Crystal record: MoAlF6 (R-3)

MoAlF6 was built from MoInF6 (R-3; itself a constructed crystal) by replacing In by Al.

Our DFT code relaxed the cell in PBEsol, with our DFT code's soft PAW datasets, plane waves to 420 eV, Gaussian smearing of 0.1 eV. That geometry also served for G0W0@HSE06 (VASP). A copy was also relaxed with the machine-learned potential PET-OMat-S.

Computing times, on virtual CPUs of a shared AMD EPYC server
Method | k-points | One run
PBEsol (our DFT code) | 9×9×9 | 73 s on 1 CPU
r2SCAN (our DFT code) | 9×9×9 | 54 s on 1 CPU
HSE06 (our DFT code) | 9×9×9 | 66 s on 12 CPUs
HISS (our DFT code) | 9×9×9 | 77 s on 12 CPUs
G0W0@HSE06 (VASP) | 2×2×2 | not given
QSGW (VASP) | 2×2×2 | not given
PET-OMat-S | n/a | under 1 s on 1 CPU
PBEsol+DMFT (w2dynamics) | 8×8×8 | not given
One run is the wall time to compute the 8-atom cell from scratch, at fixed geometry with those k-points, plus any analysis of its bands, orbitals and charges, which differs between methods. DMFT's k-points and times are for primitive cells, which can have fewer atoms, and one run covers its bands and all the iterations of its loop.

The G0W0@HSE06 gap is rough, as its basis and k-mesh aren't fully converged. Bulk MoAlF6 was computed with parallel spins. At its relaxed geometry under PBEsol, the lower of two antiparallel starts ends within 15 meV per magnetic atom, so the true order is left open.

The crystal is trigonal (R-3). Its primitive cell in POSCAR format:
MoAlF6
1.0
2.5553 1.4753 4.4491
-2.5553 1.4753 4.4491
0 -2.9506 4.4491
F Mo Al
6 1 1
Direct
0.1259 0.3411 0.7675
0.8741 0.6589 0.2325
0.3411 0.7675 0.1259
0.6589 0.2325 0.8741
0.7675 0.1259 0.3411
0.2325 0.8741 0.6589
0.5 0.5 0.5
0 0 0

Property | Method and value
Band gap (eV) | PBEsol gives 1.98, G0W0@HSE06 gives 7.44
Formation energy (eV/atom) | PBEsol gives −2.844
Spin moment per atom (μB) | PBEsol gives 0.38
Volume per atom (Å³) | PBEsol gives 12.58, PET-OMat-S gives 13.56
Bulk modulus (GPa) | PBEsol gives 27, PET-OMat-S gives 25
Shear modulus (GPa) | PBEsol gives 32, PET-OMat-S gives 30

In PBEsol the valence edge is mainly Mo d; the conduction edge is mainly Mo d. QSGW tends to overestimate gaps. The self-consistent QSGW in the program VASP gives a band gap of 8.55 eV. Dynamical mean-field theory (PBEsol+DMFT in w2dynamics; U = 3.7 eV and J = 0.53 eV on Mo d; a static U of 12 eV on F p) describes the paramagnet at 600 K. Such results depend on U and J, and a gap is typically 0.6 eV off. The paramagnet is an insulator, whose states are 90% Mo d just below the gap and 95% just above. It has a gap of about 3.6 eV and unscreened d moments of up to 2.9 μB.

At 0 K, PBEsol finds no imaginary vibration at the zone centre.